Relaxed surfaces of MoGe2 (I4/mmm)

Miller indices refer to the conventional cell with roughly a = 3.3 Å, c = 8.2 Å. A slab's termination, or an adsorbate's site, needn't be the most stable one. Unless it was free, the lattice is the bulk crystal's, which may come from another functional.

A (110) slab (8 Ge and 4 Mo atoms), relaxed in r2SCAN:
12
Lattice="4.6937 0 0 -2.3469 4.0961 0 0 0 21.6206" pbc="T T F"
Ge 2.347 1.292 7.239
Ge 0 2.804 7.239
Mo 0 0 7.433
Ge 0 1.343 9.617
Ge 2.347 2.753 9.617
Mo 2.347 0 9.669
Mo 0 0 11.952
Ge 2.347 1.343 12.004
Ge 0 2.753 12.004
Mo 2.347 0 14.187
Ge 0 1.292 14.381
Ge 2.347 2.804 14.381

A (110) slab with N added as an adsorbate (24 Ge, 12 Mo and 1 N atoms), relaxed in r2SCAN with the first 18 atoms held:
37
Lattice="-7.0406 4.0961 0 -7.0406 -4.0961 0 0 0 21.6206" pbc="T T F"
Ge -11.734 -1.292 5.989
Ge -7.041 -1.292 5.989
Ge -2.347 -1.292 5.989
Ge -11.734 1.292 5.989
Ge -7.041 1.292 5.989
Ge -2.347 1.292 5.989
Mo -9.387 0 6.183
Mo -4.694 0 6.183
Mo 0 0 6.183
Ge -7.041 -2.753 8.367
Ge -9.387 -1.343 8.367
Ge -4.694 -1.343 8.367
Mo -11.734 0 8.419
Mo -7.041 0 8.419
Mo -2.347 0 8.419
Ge -9.387 1.343 8.367
Ge -4.694 1.343 8.367
Ge -7.041 2.753 8.367
Mo -7.035 -4.094 10.69
Ge -9.375 -2.732 10.681
Mo -9.39 0.009 10.708
Mo -4.673 0.001 10.742
Ge -4.694 2.729 10.729
Ge -2.336 -1.356 10.756
Ge -7.026 -1.334 10.772
Ge -11.718 1.342 10.763
Ge -7.044 1.341 10.755
Mo -11.739 -0.058 12.893
Mo -2.292 -0.011 12.947
Mo -7.06 0.025 12.965
Ge -7.037 -2.914 13.135
Ge -9.366 -1.425 13.075
Ge -6.996 2.71 13.12
Ge -4.911 -1.416 13.231
Ge -4.723 1.313 13.164
Ge -9.437 1.078 13.427
N -3.172 -1.26 14.054

A (110) slab with N added as an adsorbate (24 Ge, 12 Mo and 1 N atoms), relaxed in r2SCAN with the first 18 atoms held:
37
Lattice="-7.0406 4.0961 0 -7.0406 -4.0961 0 0 0 21.6206" pbc="T T F"
Ge -11.734 -1.292 5.989
Ge -7.041 -1.292 5.989
Ge -2.347 -1.292 5.989
Ge -11.734 1.292 5.989
Ge -7.041 1.292 5.989
Ge -2.347 1.292 5.989
Mo -9.387 0 6.183
Mo -4.694 0 6.183
Mo 0 0 6.183
Ge -7.041 -2.753 8.367
Ge -9.387 -1.343 8.367
Ge -4.694 -1.343 8.367
Mo -11.734 0 8.419
Mo -7.041 0 8.419
Mo -2.347 0 8.419
Ge -9.387 1.343 8.367
Ge -4.694 1.343 8.367
Ge -7.041 2.753 8.367
Ge -2.363 -1.359 10.7
Ge -11.739 -1.347 10.741
Mo -9.391 0.004 10.697
Mo -4.693 -0.007 10.707
Mo -0.039 -0.007 10.746
Ge -7.046 1.331 10.726
Ge -7.049 -1.347 10.751
Ge -11.755 1.336 10.756
Ge -2.343 1.351 10.783
Mo -11.723 -0.005 12.936
Mo -7.031 -0.003 12.928
Mo -2.34 -0.003 13.033
Ge -9.384 1.347 13.093
Ge -4.678 1.293 13.144
Ge -6.888 2.73 13.087
Ge -4.652 -1.263 13.152
Ge -9.371 -1.173 13.164
Ge -6.815 -2.668 13.307
N -1.218 0.614 14.291

A (110) slab with N added as an adsorbate (24 Ge, 12 Mo and 1 N atoms), relaxed in r2SCAN with the first 18 atoms held:
37
Lattice="-7.0406 4.0961 0 -7.0406 -4.0961 0 0 0 21.6206" pbc="T T F"
Ge -11.734 -1.292 5.989
Ge -7.041 -1.292 5.989
Ge -2.347 -1.292 5.989
Ge -11.734 1.292 5.989
Ge -7.041 1.292 5.989
Ge -2.347 1.292 5.989
Mo -9.387 0 6.183
Mo -4.694 0 6.183
Mo 0 0 6.183
Ge -7.041 -2.753 8.367
Ge -9.387 -1.343 8.367
Ge -4.694 -1.343 8.367
Mo -11.734 0 8.419
Mo -7.041 0 8.419
Mo -2.347 0 8.419
Ge -9.387 1.343 8.367
Ge -4.694 1.343 8.367
Ge -7.041 2.753 8.367
Ge -11.734 -1.346 10.735
Ge -7.043 -1.345 10.749
Ge -2.344 -1.345 10.749
Mo -14.06 0 10.708
Mo -9.408 0 10.708
Mo -4.694 0 10.745
Ge -11.734 1.346 10.735
Ge -7.043 1.345 10.749
Ge -2.344 1.345 10.749
Mo -7.07 0 12.926
Mo -2.317 0 12.926
Ge -7.094 -2.776 13.122
Ge -9.334 -1.32 13.122
Ge -9.334 1.32 13.122
Ge -7.094 2.776 13.122
Ge -4.694 -1.267 13.172
Ge -4.694 1.267 13.172
Mo -11.734 0 13.356
N -11.734 0 15.027

A (110) slab with O added as an adsorbate (24 Ge, 12 Mo and 1 O atoms), relaxed in r2SCAN with the first 18 atoms held:
37
Lattice="-7.0406 4.0961 0 -7.0406 -4.0961 0 0 0 21.6206" pbc="T T F"
Ge -11.734 -1.292 5.989
Ge -7.041 -1.292 5.989
Ge -2.347 -1.292 5.989
Ge -11.734 1.292 5.989
Ge -7.041 1.292 5.989
Ge -2.347 1.292 5.989
Mo -9.387 0 6.183
Mo -4.694 0 6.183
Mo 0 0 6.183
Ge -7.041 -2.753 8.367
Ge -9.387 -1.343 8.367
Ge -4.694 -1.343 8.367
Mo -11.734 0 8.419
Mo -7.041 0 8.419
Mo -2.347 0 8.419
Ge -9.387 1.343 8.367
Ge -4.694 1.343 8.367
Ge -7.041 2.753 8.367
Ge -7.041 -1.345 10.741
Ge -2.346 -1.345 10.741
Mo -14.062 0 10.713
Mo -9.407 0 10.713
Mo -4.694 0 10.746
Ge -7.041 1.345 10.741
Ge -2.346 1.345 10.741
Ge -11.734 -1.335 10.761
Ge -11.734 1.335 10.761
Mo -7.055 0 12.921
Mo -2.332 0 12.921
Ge -7.094 -2.771 13.115
Ge -9.334 -1.325 13.115
Ge -4.694 -1.285 13.148
Ge -9.334 1.325 13.115
Ge -4.694 1.285 13.148
Ge -7.094 2.771 13.115
Mo -11.734 0 13.388
O -11.734 0 15.08

A (110) slab with O added as an adsorbate (24 Ge, 12 Mo and 1 O atoms), relaxed in r2SCAN with the first 18 atoms held:
37
Lattice="-7.0406 4.0961 0 -7.0406 -4.0961 0 0 0 21.6206" pbc="T T F"
Ge -11.734 -1.292 5.989
Ge -7.041 -1.292 5.989
Ge -2.347 -1.292 5.989
Ge -11.734 1.292 5.989
Ge -7.041 1.292 5.989
Ge -2.347 1.292 5.989
Mo -9.387 0 6.183
Mo -4.694 0 6.183
Mo 0 0 6.183
Ge -7.041 -2.753 8.367
Ge -9.387 -1.343 8.367
Ge -4.694 -1.343 8.367
Mo -11.734 0 8.419
Mo -7.041 0 8.419
Mo -2.347 0 8.419
Ge -9.387 1.343 8.367
Ge -4.694 1.343 8.367
Ge -7.041 2.753 8.367
Ge -11.728 -1.345 10.748
Ge -7.053 -1.345 10.741
Ge -2.354 -1.348 10.706
Mo -9.386 0 10.693
Mo -4.692 -0.007 10.695
Ge -11.754 1.341 10.742
Ge -7.035 1.341 10.73
Mo -0.026 -0.004 10.753
Ge -2.349 1.35 10.8
Mo -11.729 0.02 12.938
Mo -7.019 0.004 12.918
Mo -2.351 -0.025 13.017
Ge -4.649 -1.259 13.122
Ge -4.659 1.31 13.136
Ge -9.384 1.44 13.061
Ge -6.87 2.724 13.115
Ge -9.377 -1.006 13.247
Ge -6.84 -2.662 13.255
O -8.36 -3.221 14.292

A (110) slab (24 Ge and 12 Mo atoms), relaxed in r2SCAN with the first 18 atoms held:
36
Lattice="-7.0406 4.0961 0 -7.0406 -4.0961 0 0 0 21.6206" pbc="T T F"
Ge -11.734 -1.292 5.989
Ge -7.041 -1.292 5.989
Ge -2.347 -1.292 5.989
Ge -11.734 1.292 5.989
Ge -7.041 1.292 5.989
Ge -2.347 1.292 5.989
Mo -9.387 0 6.183
Mo -4.694 0 6.183
Mo 0 0 6.183
Ge -7.041 -2.753 8.367
Ge -9.387 -1.343 8.367
Ge -4.694 -1.343 8.367
Mo -11.734 0 8.419
Mo -7.041 0 8.419
Mo -2.347 0 8.419
Ge -9.387 1.343 8.367
Ge -4.694 1.343 8.367
Ge -7.041 2.753 8.367
Mo -9.388 0 10.703
Mo -4.694 0 10.703
Mo 0 0 10.703
Ge -11.734 -1.341 10.757
Ge -7.039 -1.346 10.754
Ge -2.349 -1.346 10.754
Ge -11.734 1.341 10.757
Ge -7.039 1.346 10.754
Ge -2.349 1.346 10.754
Mo -11.734 0 12.941
Mo -7.034 0 12.932
Mo -2.353 0 12.932
Ge -7.048 -2.809 13.132
Ge -9.38 -1.287 13.132
Ge -4.694 -1.29 13.129
Ge -9.38 1.287 13.132
Ge -4.694 1.29 13.129
Ge -7.048 2.809 13.132
